Relaxed structures: C2/m CuAl(001) on Fm-3m RbBr(110)

4 cells of CuAl(001) on 3 of RbBr(110), with [010] along [1-1-2]; the film is strained by +3.4% and −0.5% in the plane and −0.6% along its normal. The learned potential PET-MAD placed the film on the substrate, for up to three pairs of terminations. DFT then relaxed up to 6 Å on each side of the interface, with the rest of the substrate held and the rest of the film rigid, and the same atoms of each slab alone.

The interface (60 Al, 24 Br, 60 Cu and 24 Rb atoms), relaxed in r2SCAN+rVV10:
168
Lattice="4.8483 6.8565 0 -9.6966 6.8565 0 0 0 48" pbc="T T F"
Br -7.259 6.854 6.746
Br -2.41 6.854 6.746
Br 2.438 6.854 6.746
Rb -2.432 3.425 6.76
Rb 2.417 3.425 6.76
Rb -2.432 10.281 6.76
Br -4.853 3.432 9.067
Br -0.005 3.432 9.067
Rb -9.69 6.859 9.075
Rb -4.842 6.859 9.075
Rb 0.007 6.859 9.075
Br -4.853 10.288 9.067
Rb -2.424 3.428 11.537
Rb 2.424 3.428 11.537
Br -7.272 6.856 11.537
Br -2.424 6.856 11.537
Br 2.424 6.856 11.537
Rb -2.424 10.285 11.537
Rb 0 0 13.961
Br -4.848 3.428 13.961
Br 0 3.428 13.961
Rb -4.848 6.856 13.961
Rb 0 6.856 13.961
Br -4.848 10.285 13.961
Rb -2.424 3.428 16.386
Rb 2.424 3.428 16.386
Br -7.272 6.856 16.386
Br -2.424 6.856 16.386
Br 2.424 6.856 16.386
Rb -2.424 10.285 16.386
Rb 0 0 18.81
Br -4.848 3.428 18.81
Br 0 3.428 18.81
Rb -4.848 6.856 18.81
Rb 0 6.856 18.81
Br -4.848 10.285 18.81
Rb -2.411 10.3 21.101
Br -2.39 6.819 21.152
Br -7.323 6.879 21.188
Rb -7.245 10.298 21.319
Rb -2.42 3.396 21.389
Br 2.434 6.855 21.35
Rb -4.835 6.865 23.393
Br -4.599 10.162 23.541
Rb -0.138 7.084 23.635
Br -0.302 10.435 23.675
Br 0.094 3.371 23.785
Rb -4.711 13.47 23.805
Cu -3.835 9.953 25.981
Cu -1.235 10.777 25.987
Cu -0.106 2.222 26.137
Cu -0.154 4.779 26.186
Cu 2.236 8.22 26.211
Cu 2.318 5.655 26.273
Cu -6.244 6.533 26.324
Cu -3.834 7.369 26.439
Al -5.66 8.728 26.998
Al -2.021 6.086 27.239
Al 0.566 6.829 27.215
Al -1.815 3.369 27.256
Al -8.125 7.765 27.272
Al 0.416 9.524 27.269
Al -5.589 11.338 27.27
Al -2.919 11.827 27.274
Al -2.249 8.93 27.53
Al 1.417 3.7 27.631
Al -4.697 5.356 27.642
Al 3.801 7.203 27.623
Cu -4.166 10.172 28.924
Cu -3.057 4.247 29.025
Cu -0.545 5.048 28.963
Cu -6.591 6.745 28.961
Cu -0.662 7.699 28.991
Cu 1.898 8.45 28.969
Cu -6.669 9.371 29.024
Cu -4.266 12.834 28.973
Al -1.157 2.905 30.224
Cu 1.22 3.801 30.218
Cu -4.848 5.511 30.235
Al 1.26 6.335 30.216
Al -2.474 6.414 30.181
Cu 3.644 7.228 30.236
Al -4.793 8.049 30.196
Al -8.525 8.121 30.183
Cu -2.427 8.95 30.202
Al -0.042 9.831 30.182
Al -6.095 11.549 30.166
Al -2.383 11.478 30.221
Cu -3.065 4.268 31.5
Cu -0.537 5.03 31.546
Cu -6.597 6.744 31.546
Cu -0.641 7.696 31.5
Cu 1.887 8.458 31.546
Cu -6.702 9.41 31.5
Cu -4.173 10.172 31.546
Cu -4.277 12.839 31.5
Al 1.168 3.855 32.812
Al -4.892 5.569 32.812
Al 3.593 7.283 32.812
Al -2.468 8.997 32.812
Al -2.051 6.113 33.011
Al -8.111 7.827 33.011
Al 0.373 9.541 33.011
Al -5.687 11.256 33.011
Al -1.635 3.225 33.215
Al 0.79 6.654 33.215
Al -5.271 8.368 33.215
Al -2.847 11.796 33.215
Cu 0.074 2.051 34.478
Cu -3.457 4.527 34.526
Cu 2.498 5.479 34.478
Cu -3.562 7.193 34.478
Cu -1.032 7.955 34.526
Cu -7.093 9.669 34.526
Cu -1.138 10.622 34.478
Cu -4.669 13.097 34.526
Cu -1.675 3.275 35.8
Al 0.703 4.167 35.771
Al -1.63 5.815 35.829
Al -5.358 5.881 35.771
Cu 0.749 6.703 35.8
Al -7.69 7.529 35.829
Al 3.127 7.595 35.771
Cu -5.311 8.417 35.8
Al 0.795 9.243 35.829
Al -2.934 9.309 35.771
Al -5.266 10.957 35.829
Cu -2.887 11.845 35.8
Cu 0.102 2.019 37.084
Cu -3.442 4.524 37.089
Cu 2.526 5.447 37.084
Cu -3.535 7.161 37.084
Cu -1.018 7.953 37.089
Cu -7.078 9.667 37.089
Cu -1.11 10.589 37.084
Cu -4.654 13.095 37.089
Al -1.727 3.311 38.318
Al 0.697 6.739 38.318
Al -5.363 8.453 38.318
Al -2.939 11.882 38.318
Al 1.085 3.894 38.553
Al -4.975 5.609 38.553
Al 3.51 7.323 38.553
Al -2.551 9.037 38.553
Al -2.104 6.149 38.793
Al -8.164 7.863 38.793
Al 0.321 9.577 38.793
Al -5.74 11.291 38.793
Cu -0.359 2.344 40.142
Cu -0.386 4.936 40.127
Cu 2.065 5.772 40.142
Cu -6.446 6.65 40.127
Cu -3.995 7.487 40.142
Cu 2.038 8.364 40.127
Cu -4.022 10.078 40.127
Cu -1.571 10.915 40.142
Al -2.313 3.729 41.1
Al 0.111 7.157 41.1
Al -5.949 8.871 41.1
Al -3.525 12.3 41.1
Al 1.524 3.585 41.269
Al -4.537 5.3 41.269
Cu -2.2 6.221 41.261
Al 3.948 7.014 41.269
Cu -8.26 7.935 41.261
Al -2.112 8.728 41.269
Cu 0.224 9.649 41.261
Cu -5.836 11.364 41.261

The strained slab of C2/m CuAl(001) alone (60 Al and 60 Cu atoms), relaxed in r2SCAN+rVV10:
120
Lattice="4.8483 6.8565 0 -9.6966 6.8565 0 0 0 28.8" pbc="T T F"
Cu -0.16 2.206 6.948
Cu -0.18 4.791 6.907
Cu -6.241 6.506 6.905
Cu 2.244 8.221 6.905
Cu -3.815 9.935 6.906
Cu -1.372 10.777 6.947
Cu 2.262 5.636 6.951
Cu -3.799 7.351 6.951
Al -1.933 3.46 7.784
Al 0.484 6.894 7.775
Al -5.577 8.609 7.773
Al -3.143 12.03 7.787
Al -2.041 6.105 7.957
Al -8.101 7.818 7.957
Al 0.386 9.537 7.957
Al -5.674 11.252 7.957
Al 1.378 3.69 8.294
Al -4.686 5.405 8.295
Al 3.799 7.121 8.295
Al -2.259 8.833 8.294
Cu -0.53 5.038 9.626
Cu -6.59 6.752 9.626
Cu 1.895 8.466 9.626
Cu -4.166 10.181 9.626
Cu -3.049 4.251 9.69
Cu -0.623 7.678 9.69
Cu -6.683 9.392 9.69
Cu -4.262 12.822 9.69
Al -1.16 2.911 10.878
Cu 1.215 3.806 10.896
Cu -4.846 5.521 10.897
Al 1.264 6.34 10.877
Al -2.468 6.414 10.857
Cu 3.638 7.235 10.897
Al -8.528 8.128 10.858
Al -4.796 8.054 10.878
Cu -2.422 8.948 10.896
Al -0.044 9.842 10.858
Al -2.372 11.482 10.878
Al -6.105 11.556 10.857
Cu -3.066 4.274 12.173
Cu -0.537 5.035 12.219
Cu -6.598 6.749 12.219
Cu -0.641 7.702 12.173
Cu 1.887 8.463 12.219
Cu -6.702 9.416 12.173
Cu -4.173 10.178 12.219
Cu -4.278 12.844 12.173
Al 1.168 3.86 13.484
Al -4.892 5.574 13.484
Al 3.592 7.289 13.484
Al -2.468 9.003 13.484
Al -2.051 6.119 13.683
Al -8.111 7.833 13.683
Al 0.373 9.547 13.683
Al -5.687 11.261 13.683
Al -1.635 3.231 13.888
Al 0.789 6.659 13.888
Al -5.271 8.373 13.888
Al -2.847 11.802 13.888
Cu 0.074 2.057 15.15
Cu -3.457 4.532 15.198
Cu 2.498 5.485 15.15
Cu -3.562 7.199 15.15
Cu -1.033 7.96 15.198
Cu -7.093 9.675 15.198
Cu -1.138 10.627 15.15
Cu -4.669 13.103 15.198
Al 0.702 4.172 16.443
Al -5.358 5.886 16.443
Al 3.126 7.6 16.443
Al -2.934 9.314 16.443
Cu -1.675 3.28 16.473
Al -1.63 5.82 16.501
Cu 0.749 6.708 16.473
Al -7.69 7.535 16.501
Cu -5.311 8.423 16.473
Al 0.795 9.249 16.501
Al -5.266 10.963 16.501
Cu -2.887 11.851 16.473
Cu 0.102 2.024 17.756
Cu -3.442 4.53 17.761
Cu 2.526 5.453 17.756
Cu -3.535 7.167 17.756
Cu -1.018 7.958 17.761
Cu -7.078 9.672 17.761
Cu -1.11 10.595 17.756
Cu -4.654 13.101 17.761
Al -1.727 3.316 18.99
Al 0.697 6.745 18.99
Al -5.364 8.459 18.99
Al -2.94 11.887 18.99
Al 1.085 3.9 19.226
Al -4.975 5.614 19.226
Al 3.509 7.328 19.226
Al -2.551 9.042 19.226
Al -2.104 6.154 19.465
Al -8.164 7.868 19.465
Al 0.32 9.582 19.465
Al -5.74 11.297 19.465
Cu -0.359 2.35 20.814
Cu -0.386 4.941 20.799
Cu 2.065 5.778 20.814
Cu -6.446 6.655 20.799
Cu -3.995 7.492 20.814
Cu 2.038 8.369 20.799
Cu -4.022 10.084 20.799
Cu -1.571 10.92 20.814
Al -2.313 3.735 21.772
Al 0.111 7.163 21.772
Al -5.95 8.877 21.772
Al -3.525 12.305 21.772
Al 1.524 3.591 21.941
Al -4.537 5.305 21.941
Cu -2.2 6.227 21.933
Al 3.948 7.019 21.941
Cu -8.26 7.941 21.933
Al -2.112 8.733 21.941
Cu 0.224 9.655 21.933
Cu -5.836 11.369 21.933

The interface (60 Al, 24 Br, 60 Cu and 24 Rb atoms), relaxed in r2SCAN+rVV10:
168
Lattice="4.8483 6.8565 0 -9.6966 6.8565 0 0 0 48" pbc="T T F"
Rb -2.432 3.425 6.79
Rb 2.417 3.425 6.79
Br -7.259 6.854 6.776
Br -2.41 6.854 6.776
Br 2.438 6.854 6.776
Rb -2.432 10.281 6.79
Br -4.853 3.432 9.098
Br -0.005 3.432 9.098
Rb -9.69 6.859 9.105
Rb -4.842 6.859 9.105
Rb 0.007 6.859 9.105
Br -4.853 10.288 9.098
Rb -2.424 3.428 11.568
Rb 2.424 3.428 11.568
Br -7.272 6.856 11.568
Br -2.424 6.856 11.568
Br 2.424 6.856 11.568
Rb -2.424 10.285 11.568
Rb 0 0 13.992
Br -4.848 3.428 13.992
Br 0 3.428 13.992
Rb -4.848 6.856 13.992
Rb 0 6.856 13.992
Br -4.848 10.285 13.992
Rb -2.424 3.428 16.416
Rb 2.424 3.428 16.416
Br -7.272 6.856 16.416
Br -2.424 6.856 16.416
Br 2.424 6.856 16.416
Rb -2.424 10.285 16.416
Rb 0 0 18.84
Br -4.848 3.428 18.84
Br 0 3.428 18.84
Rb -4.848 6.856 18.84
Rb 0 6.856 18.84
Br -4.848 10.285 18.84
Br -2.364 6.838 21.164
Br -7.34 6.914 21.173
Rb -2.427 10.312 21.186
Rb -2.447 3.416 21.39
Rb 2.421 3.484 21.367
Br 2.429 6.882 21.356
Rb -4.849 6.895 23.317
Br -4.69 10.231 23.622
Rb -0.136 7.122 23.686
Br -0.235 10.446 23.713
Rb -4.695 13.539 23.76
Br -0.005 3.458 23.883
Cu -3.727 9.947 25.988
Cu -1.283 10.871 26.029
Cu -0.152 2.309 26.186
Cu -0.005 4.79 26.186
Cu 2.285 5.759 26.27
Cu -6.082 6.514 26.31
Cu -3.787 7.451 26.297
Cu 2.402 8.201 26.274
Al -1.867 8.682 27.188
Al -5.636 8.768 27.209
Al -3.169 12.14 27.163
Al -2.017 3.616 27.299
Al -4.242 5.213 27.271
Cu -1.905 6.129 27.332
Al 4.245 6.929 27.314
Al 0.421 7.037 27.271
Al 1.845 3.507 27.35
Cu -7.961 7.829 27.356
Cu 0.515 9.534 27.384
Cu -5.531 11.286 27.362
Cu -0.024 2.238 28.633
Cu -0.149 4.877 28.637
Cu -3.776 10.002 28.559
Cu -1.239 10.81 28.589
Cu 2.422 5.665 28.73
Cu -3.645 7.351 28.731
Cu 2.252 8.315 28.742
Cu -6.232 6.619 28.758
Al -1.962 6.15 29.915
Al -8.049 7.91 29.934
Al 0.437 9.632 29.941
Al -5.592 11.306 29.918
Al -1.559 3.314 30.108
Al 0.835 6.738 30.103
Al -5.204 8.487 30.083
Al -2.808 11.87 30.055
Al 1.332 3.872 30.314
Al -4.722 5.57 30.315
Al 3.744 7.258 30.325
Al -2.323 8.975 30.269
Cu -3.059 4.383 31.585
Cu -0.529 5.145 31.633
Cu -6.589 6.859 31.633
Cu -0.635 7.811 31.585
Cu 1.895 8.573 31.633
Cu -6.695 9.525 31.585
Cu -4.165 10.287 31.633
Cu -4.271 12.954 31.585
Al -1.126 3.005 32.936
Cu 1.253 3.893 32.908
Cu -4.808 5.607 32.908
Al 1.298 6.433 32.936
Al -2.43 6.499 32.878
Cu 3.677 7.321 32.908
Al -4.762 8.147 32.936
Al -8.491 8.213 32.878
Cu -2.383 9.035 32.908
Al -0.006 9.927 32.878
Al -6.067 11.641 32.878
Al -2.338 11.575 32.936
Cu -3.027 4.358 34.183
Cu -0.499 5.12 34.229
Cu -6.559 6.834 34.229
Cu -0.603 7.786 34.183
Cu 1.925 8.548 34.229
Cu -6.663 9.5 34.183
Cu -4.135 10.262 34.229
Cu -4.239 12.928 34.183
Al 1.207 3.944 35.495
Al -4.854 5.659 35.495
Al 3.631 7.373 35.495
Al -2.43 9.087 35.495
Al -2.013 6.203 35.694
Al -8.073 7.917 35.694
Al 0.411 9.631 35.694
Al -5.649 11.345 35.694
Al -1.596 3.315 35.898
Al 0.828 6.743 35.898
Al -5.233 8.457 35.898
Al -2.809 11.886 35.898
Cu 0.115 2.136 37.166
Cu -3.422 4.628 37.166
Cu 2.539 5.564 37.166
Cu -3.522 7.278 37.166
Cu -0.998 8.056 37.166
Cu -7.058 9.77 37.166
Cu -1.097 10.706 37.166
Cu -4.634 13.198 37.166
Cu -1.656 3.379 38.443
Al 0.73 4.269 38.417
Al -5.33 5.983 38.417
Cu 0.768 6.808 38.443
Al 3.155 7.697 38.417
Cu -5.292 8.522 38.443
Al -2.906 9.411 38.417
Cu -2.868 11.95 38.443
Al -1.606 5.917 38.461
Al -7.666 7.631 38.461
Al 0.818 9.346 38.461
Al -5.242 11.06 38.461
Cu 0.128 2.123 39.781
Cu -3.432 4.639 39.803
Cu 2.552 5.551 39.781
Cu -3.508 7.265 39.781
Cu -1.008 8.067 39.803
Cu -7.068 9.781 39.803
Cu -1.084 10.694 39.781
Cu -4.644 13.21 39.803
Al -1.65 3.383 41.034
Al 0.774 6.811 41.034
Al -5.287 8.526 41.034
Al -2.863 11.954 41.034
Al 0.965 4.1 41.244
Al -5.096 5.815 41.244
Al 3.389 7.529 41.244
Al -2.672 9.243 41.244
Al -1.859 6.096 41.26
Al -7.92 7.81 41.26
Al 0.565 9.524 41.26
Al -5.496 11.238 41.26

The strained slab of C2/m CuAl(001) alone (60 Al and 60 Cu atoms), relaxed in r2SCAN+rVV10:
120
Lattice="4.8483 6.8565 0 -9.6966 6.8565 0 0 0 28.8" pbc="T T F"
Cu -0.156 2.322 6.884
Cu -0.02 4.797 6.879
Cu 2.268 5.75 6.884
Cu -6.08 6.511 6.879
Cu -3.792 7.464 6.884
Cu 2.405 8.225 6.879
Cu -3.656 9.939 6.879
Cu -1.368 10.893 6.884
Al 1.805 3.506 7.904
Al -2 3.626 7.864
Al -4.255 5.221 7.904
Al 4.229 6.935 7.904
Al 0.424 7.054 7.862
Al -1.831 8.649 7.904
Al -5.637 8.768 7.862
Al -3.212 12.197 7.863
Cu -1.908 6.132 8.037
Cu -7.968 7.846 8.038
Cu 0.516 9.561 8.037
Cu -5.544 11.275 8.037
Cu -0.023 2.228 9.349
Cu 2.401 5.656 9.349
Cu -3.66 7.37 9.349
Cu -1.235 10.799 9.349
Cu -0.164 4.897 9.354
Cu -6.224 6.612 9.354
Cu 2.26 8.326 9.354
Cu -3.8 10.04 9.354
Al -1.983 6.188 10.593
Al -8.043 7.902 10.593
Al 0.442 9.617 10.593
Al -5.619 11.331 10.593
Al -1.586 3.33 10.738
Al 0.837 6.759 10.737
Al -5.223 8.473 10.737
Al -2.798 11.901 10.738
Al 1.319 3.85 10.956
Al -4.741 5.565 10.957
Al 3.743 7.278 10.956
Al -2.317 8.992 10.956
Cu -3.066 4.393 12.236
Cu -0.642 7.821 12.236
Cu -6.703 9.535 12.236
Cu -4.278 12.964 12.236
Cu -0.537 5.155 12.283
Cu -6.597 6.869 12.283
Cu 1.888 8.583 12.283
Cu -4.173 10.297 12.283
Al -2.438 6.508 13.529
Al -8.498 8.223 13.529
Al -0.014 9.937 13.529
Al -6.074 11.651 13.529
Al -1.134 3.015 13.586
Cu 1.245 3.903 13.558
Cu -4.815 5.617 13.558
Al 1.29 6.443 13.586
Cu 3.67 7.331 13.558
Al -4.77 8.157 13.586
Cu -2.391 9.045 13.558
Al -2.346 11.585 13.586
Cu -3.035 4.368 14.833
Cu -0.61 7.796 14.833
Cu -6.671 9.51 14.833
Cu -4.247 12.938 14.833
Cu -0.506 5.129 14.879
Cu -6.566 6.843 14.879
Cu 1.918 8.558 14.879
Cu -4.142 10.272 14.879
Al 1.199 3.954 16.145
Al -4.861 5.669 16.145
Al 3.623 7.383 16.145
Al -2.437 9.097 16.145
Al -2.02 6.213 16.344
Al -8.08 7.927 16.344
Al 0.404 9.641 16.344
Al -5.656 11.355 16.344
Al -1.604 3.325 16.548
Al 0.82 6.753 16.548
Al -5.24 8.467 16.548
Al -2.816 11.896 16.548
Cu 0.107 2.146 17.816
Cu -3.429 4.637 17.817
Cu 2.531 5.574 17.816
Cu -3.529 7.288 17.816
Cu -1.005 8.066 17.817
Cu -7.066 9.78 17.817
Cu -1.105 10.716 17.816
Cu -4.641 13.208 17.817
Cu -1.663 3.389 19.093
Al 0.723 4.279 19.067
Al -1.613 5.927 19.111
Al -5.337 5.993 19.067
Cu 0.761 6.818 19.093
Al -7.674 7.641 19.111
Al 3.147 7.707 19.067
Cu -5.3 8.532 19.093
Al -2.913 9.421 19.067
Al 0.811 9.355 19.111
Al -5.25 11.07 19.111
Cu -2.875 11.96 19.093
Cu 0.121 2.133 20.431
Cu 2.545 5.561 20.431
Cu -3.516 7.275 20.431
Cu -1.091 10.704 20.431
Cu -3.439 4.649 20.453
Cu -1.015 8.077 20.453
Cu -7.075 9.791 20.453
Cu -4.651 13.219 20.453
Al -1.658 3.393 21.685
Al 0.766 6.821 21.685
Al -5.294 8.536 21.685
Al -2.87 11.964 21.685
Al 0.957 4.11 21.894
Al -5.103 5.824 21.894
Al -1.867 6.105 21.91
Al 3.381 7.539 21.894
Al -7.927 7.819 21.91
Al -2.679 9.253 21.894
Al 0.557 9.534 21.91
Al -5.503 11.248 21.91

The interface (60 Al, 24 Br, 60 Cu and 24 Rb atoms), relaxed in r2SCAN+rVV10:
168
Lattice="4.8483 6.8565 0 -9.6966 6.8565 0 0 0 48" pbc="T T F"
Rb -2.432 3.425 6.573
Rb 2.417 3.425 6.573
Br -7.259 6.854 6.559
Br -2.41 6.854 6.559
Br 2.438 6.854 6.559
Rb -2.432 10.281 6.573
Br -4.853 3.432 8.88
Br -0.005 3.432 8.88
Rb -9.69 6.859 8.887
Rb -4.842 6.859 8.887
Rb 0.007 6.859 8.887
Br -4.853 10.288 8.88
Rb -2.424 3.428 11.35
Rb 2.424 3.428 11.35
Br -7.272 6.856 11.35
Br -2.424 6.856 11.35
Br 2.424 6.856 11.35
Rb -2.424 10.285 11.35
Rb 0 0 13.774
Br -4.848 3.428 13.774
Br 0 3.428 13.774
Rb -4.848 6.856 13.774
Rb 0 6.856 13.774
Br -4.848 10.285 13.774
Rb -2.424 3.428 16.199
Rb 2.424 3.428 16.199
Br -7.272 6.856 16.199
Br -2.424 6.856 16.199
Br 2.424 6.856 16.199
Rb -2.424 10.285 16.199
Rb 0 0 18.623
Br -4.848 3.428 18.623
Br 0 3.428 18.623
Rb -4.848 6.856 18.623
Rb 0 6.856 18.623
Br -4.848 10.285 18.623
Rb -2.419 3.434 20.919
Br 2.393 6.824 20.958
Br -7.218 6.853 21.032
Br -2.397 6.863 21.077
Rb 2.381 3.431 21.179
Rb -2.371 10.258 21.215
Rb -0.039 0.127 23.231
Rb -4.832 6.811 23.438
Br -4.471 3.192 23.473
Br -0.376 3.411 23.536
Rb 0.128 6.73 23.491
Br -4.886 10.538 23.64
Al -0.483 2.902 26.216
Al 0.576 9.843 26.159
Al -5.393 11.426 26.175
Cu 1.896 3.765 26.396
Cu -4.209 5.49 26.442
Al -1.894 6.407 26.408
Cu 4.331 7.185 26.396
Cu -1.768 8.903 26.379
Al -7.947 8.159 26.451
Al -1.624 11.366 26.621
Al 2.112 6.182 26.657
Al -4.03 7.957 26.757
Cu -2.343 1.659 27.401
Cu -2.416 4.195 27.401
Cu 0.065 7.654 27.366
Cu -3.628 12.766 27.446
Cu 0.053 5.027 27.471
Cu -6.029 6.766 27.524
Cu -6.048 9.379 27.522
Cu -3.573 10.203 27.566
Al 4.165 7.309 28.848
Al -1.894 8.941 28.838
Al 1.713 3.832 28.858
Al -4.302 5.603 28.879
Al -1.427 6.089 29.044
Al 0.979 9.539 28.987
Al -5.128 11.297 29.013
Al -7.506 7.806 29.089
Al -1.042 3.25 29.233
Al 1.35 6.683 29.282
Al -2.277 11.817 29.311
Al -4.695 8.433 29.364
Cu 0.641 2.054 30.514
Cu -2.865 4.532 30.526
Cu 3.071 5.49 30.519
Cu -2.962 7.177 30.533
Cu -0.445 7.98 30.533
Cu -6.517 9.709 30.544
Cu -0.536 10.61 30.51
Cu -4.105 13.118 30.548
Cu -1.107 3.296 31.82
Al 1.27 4.188 31.79
Al -1.062 5.837 31.848
Al -4.79 5.902 31.79
Cu 1.317 6.725 31.82
Al -7.122 7.551 31.848
Al 3.694 7.616 31.79
Cu -4.743 8.439 31.82
Al -2.366 9.331 31.79
Al 1.362 9.265 31.848
Al -4.698 10.979 31.848
Cu -2.319 11.867 31.82
Cu 0.673 2.047 33.095
Cu -2.859 4.523 33.141
Cu 3.097 5.476 33.095
Cu -2.963 7.19 33.095
Cu -0.435 7.951 33.141
Cu -6.495 9.665 33.141
Cu -0.539 10.618 33.095
Cu -4.071 13.094 33.141
Al -1.153 3.348 34.406
Al 1.271 6.776 34.406
Al -4.79 8.491 34.406
Al -2.365 11.919 34.406
Al 1.688 3.893 34.605
Al -4.373 5.607 34.605
Al 4.112 7.321 34.605
Al -1.948 9.035 34.605
Al -1.532 6.147 34.81
Al -7.593 7.861 34.81
Al 0.892 9.575 34.81
Al -5.169 11.289 34.81
Cu 0.282 2.306 36.12
Cu 0.176 4.973 36.072
Cu 2.706 5.734 36.12
Cu -5.884 6.687 36.072
Cu -3.354 7.448 36.12
Cu 2.6 8.401 36.072
Cu -3.46 10.115 36.072
Cu -0.93 10.877 36.12
Al 2.118 3.588 37.42
Al -1.634 3.674 37.39
Al -3.942 5.302 37.42
Cu -1.577 6.2 37.388
Al 4.542 7.016 37.42
Al 0.791 7.102 37.39
Cu -7.638 7.914 37.388
Al -1.518 8.73 37.42
Al -5.27 8.816 37.39
Cu 0.847 9.628 37.388
Cu -5.214 11.343 37.388
Al -2.846 12.244 37.39
Cu 0.27 2.324 38.599
Cu 0.178 4.96 38.649
Cu 2.694 5.753 38.599
Cu -5.882 6.674 38.649
Cu -3.366 7.467 38.599
Cu 2.602 8.388 38.649
Cu -3.458 10.102 38.649
Cu -0.942 10.895 38.599
Al -1.72 6.297 39.986
Al -7.78 8.011 39.986
Al 0.705 9.726 39.986
Al -5.356 11.44 39.986
Al 1.655 3.912 40.327
Al -4.406 5.626 40.327
Al 4.079 7.341 40.327
Al -1.982 9.055 40.327
Al -0.974 3.202 40.385
Al 1.45 6.631 40.385
Al -4.61 8.345 40.385
Al -2.186 11.773 40.385
Cu -2.677 4.405 41.385
Cu -0.182 5.213 41.427
Cu -6.242 6.927 41.427
Cu -0.253 7.833 41.385
Cu 2.242 8.641 41.427
Cu -6.313 9.547 41.385
Cu -3.818 10.355 41.427
Cu -3.889 12.976 41.385

The strained slab of C2/m CuAl(001) alone (60 Al and 60 Cu atoms), relaxed in r2SCAN+rVV10:
120
Lattice="4.8483 6.8565 0 -9.6966 6.8565 0 0 0 28.8" pbc="T T F"
Cu 1.871 3.777 6.874
Cu -4.19 5.491 6.873
Al -1.862 6.415 6.89
Cu 4.295 7.205 6.875
Al -7.922 8.13 6.89
Cu -1.766 8.919 6.874
Al 0.561 9.844 6.891
Al -5.498 11.558 6.89
Al -0.439 2.839 7.051
Al 1.985 6.267 7.052
Al -4.076 7.981 7.052
Al -1.652 11.409 7.051
Cu -2.411 4.232 7.974
Cu 0.061 5.055 8.013
Cu -6 6.769 8.012
Cu 0.013 7.66 7.975
Cu 2.485 8.484 8.011
Cu -6.048 9.375 7.977
Cu -3.576 10.198 8.012
Cu -3.623 12.803 7.975
Al 1.762 3.845 9.342
Al -4.299 5.558 9.342
Al 4.185 7.274 9.343
Al -1.874 8.988 9.343
Al -1.428 6.103 9.575
Al -7.488 7.817 9.576
Al 0.998 9.53 9.576
Al -5.063 11.245 9.576
Al -1.037 3.254 9.803
Al 1.386 6.68 9.804
Al -4.674 8.395 9.804
Al -2.249 11.824 9.804
Cu 0.673 2.046 11.035
Cu 3.097 5.475 11.035
Cu -2.963 7.189 11.036
Cu -0.44 7.976 11.05
Cu -6.5 9.69 11.049
Cu -0.539 10.617 11.035
Cu -4.076 13.118 11.05
Cu -2.864 4.548 11.05
Cu -1.088 3.292 12.332
Al 1.289 4.183 12.303
Al -4.772 5.897 12.303
Cu 1.336 6.72 12.332
Al 3.713 7.611 12.303
Cu -4.725 8.434 12.332
Al -2.347 9.326 12.303
Cu -2.3 11.862 12.332
Al -1.043 5.832 12.361
Al -7.104 7.546 12.361
Al 1.381 9.26 12.361
Al -4.679 10.974 12.361
Cu 0.692 2.042 13.608
Cu 3.116 5.471 13.608
Cu -2.944 7.185 13.608
Cu -0.52 10.613 13.608
Cu -2.84 4.518 13.654
Cu -0.416 7.947 13.654
Cu -6.476 9.661 13.654
Cu -4.052 13.089 13.654
Al -1.135 3.343 14.919
Al 1.29 6.771 14.919
Al -4.771 8.486 14.919
Al -2.347 11.914 14.919
Al 1.706 3.888 15.118
Al -4.354 5.602 15.118
Al 4.131 7.316 15.118
Al -1.93 9.03 15.118
Al -1.514 6.142 15.323
Al -7.574 7.856 15.323
Al 0.911 9.57 15.323
Al -5.15 11.284 15.323
Cu 0.301 2.301 16.633
Cu 0.195 4.968 16.585
Cu 2.725 5.729 16.633
Cu -5.865 6.682 16.585
Cu -3.336 7.444 16.633
Cu 2.619 8.396 16.585
Cu -3.441 10.11 16.585
Cu -0.911 10.872 16.633
Al 2.137 3.583 17.933
Al -1.615 3.669 17.902
Al -3.923 5.297 17.933
Cu -1.559 6.195 17.901
Al 4.561 7.011 17.933
Al 0.809 7.097 17.902
Cu -7.619 7.909 17.901
Al -1.499 8.725 17.933
Al -5.251 8.811 17.902
Cu 0.866 9.623 17.901
Cu -5.195 11.338 17.901
Al -2.827 12.239 17.902
Cu 0.289 2.319 19.112
Cu 2.713 5.748 19.112
Cu -3.347 7.462 19.112
Cu -0.923 10.89 19.112
Cu 0.197 4.955 19.162
Cu -5.863 6.669 19.162
Cu 2.621 8.383 19.162
Cu -3.439 10.097 19.162
Al -1.701 6.292 20.499
Al -7.761 8.007 20.499
Al 0.723 9.721 20.499
Al -5.337 11.435 20.499
Al 1.673 3.907 20.839
Al -4.387 5.622 20.839
Al 4.098 7.336 20.839
Al -1.963 9.05 20.839
Al -0.955 3.197 20.898
Al 1.469 6.626 20.898
Al -4.592 8.34 20.898
Al -2.167 11.768 20.898
Cu -2.658 4.4 21.897
Cu -0.163 5.208 21.94
Cu -6.224 6.922 21.94
Cu -0.234 7.829 21.897
Cu 2.261 8.636 21.94
Cu -6.294 9.543 21.897
Cu -3.799 10.35 21.94
Cu -3.87 12.971 21.897
